Relaxed point defects in Ga2S3 (Cc)

Each is one defect in a periodic cell, named by the atoms that it adds and removes. Nearby atoms may have rearranged, and its site needn't be the most stable one. Unless it was free, the lattice is the bulk crystal's, which may come from another functional.

One interstitial Co atom (CoGa32S48, net moment 1.5 μB), relaxed in r2SCAN with the lattice free:
81
Lattice="0.0122 -12.934 0.0021 -11.2524 -6.4564 -0.0132 7.3637 -12.939 -12.1176" pbc="T T T"
Ga -3.871 -25.44 -12.113
S -3.922 -29.67 -11.481
S 1.7 -26.443 -11.479
S -3.949 -23.203 -11.49
S 1.689 -19.967 -11.478
S -0.226 -23.2 -11.439
S -2.085 -19.985 -11.361
S 5.41 -19.984 -11.425
S -0.222 -16.743 -11.43
S 3.551 -16.743 -11.352
S 5.395 -13.495 -11.428
S -2.073 -26.452 -11.345
S 3.526 -23.208 -11.321
Ga -3.897 -23.263 -9.16
Ga 1.741 -20.043 -9.162
Ga -3.889 -16.809 -9.165
Ga 1.731 -13.567 -9.165
Ga -5.703 -26.311 -9.114
Ga -0.088 -23.068 -9.116
Ga -0.08 -16.604 -9.116
Ga 5.533 -13.378 -9.103
S -5.778 -22.074 -8.464
S -5.765 -15.614 -8.456
S -0.151 -12.373 -8.466
S -2.056 -22.073 -8.402
S 3.583 -18.856 -8.399
S -0.129 -18.835 -8.438
S -2.047 -15.62 -8.39
S 3.568 -12.379 -8.396
S -3.915 -25.298 -8.314
S 1.696 -22.066 -8.294
S -3.922 -18.84 -8.313
S 1.7 -15.596 -8.298
Ga -0.103 -12.293 -6.153
Ga -7.529 -25.445 -6.095
Ga -1.923 -22.202 -6.083
Ga -5.73 -22.004 -6.147
Ga -0.078 -18.797 -6.123
Ga -1.927 -15.724 -6.073
Ga -5.726 -15.544 -6.139
Ga 3.697 -12.516 -6.076
S -7.605 -23.21 -5.44
S -1.977 -19.954 -5.425
S -7.603 -16.737 -5.427
S -3.88 -16.742 -5.365
S -1.98 -13.495 -5.428
S 1.718 -13.497 -5.374
S -3.906 -10.251 -5.368
S 1.742 -7.045 -5.362
S -5.771 -19.98 -5.278
S -0.08 -16.719 -5.264
S -5.76 -13.517 -5.274
S -0.154 -10.277 -5.265
Ga -7.577 -16.818 -3.108
Ga -1.951 -13.511 -3.117
Ga -9.361 -13.386 -3.058
Ga 1.846 -13.377 -3.057
Ga -7.573 -10.348 -3.13
Ga -1.965 -7.108 -3.113
Co -0.204 -16.693 -2.967
Ga -3.804 -16.641 -3.047
Ga -3.787 -10.117 -3.044
S -9.46 -15.624 -2.397
S -3.85 -12.36 -2.389
S -9.524 -9.185 -2.435
S -3.838 -5.926 -2.387
S -7.604 -18.852 -2.253
S -5.745 -15.609 -2.335
S -0.107 -12.373 -2.33
S -5.761 -9.119 -2.343
S -0.099 -5.899 -2.345
S -1.993 -15.582 -2.238
S -7.6 -12.357 -2.231
S -1.981 -9.13 -2.24
Ga -9.41 -15.547 -0.083
Ga -3.796 -12.293 -0.072
Ga -9.435 -9.083 -0.077
Ga -3.792 -5.847 -0.064
Ga -5.607 -15.74 -0.014
Ga 0.018 -12.51 -0.008
Ga -5.62 -9.264 -0.026
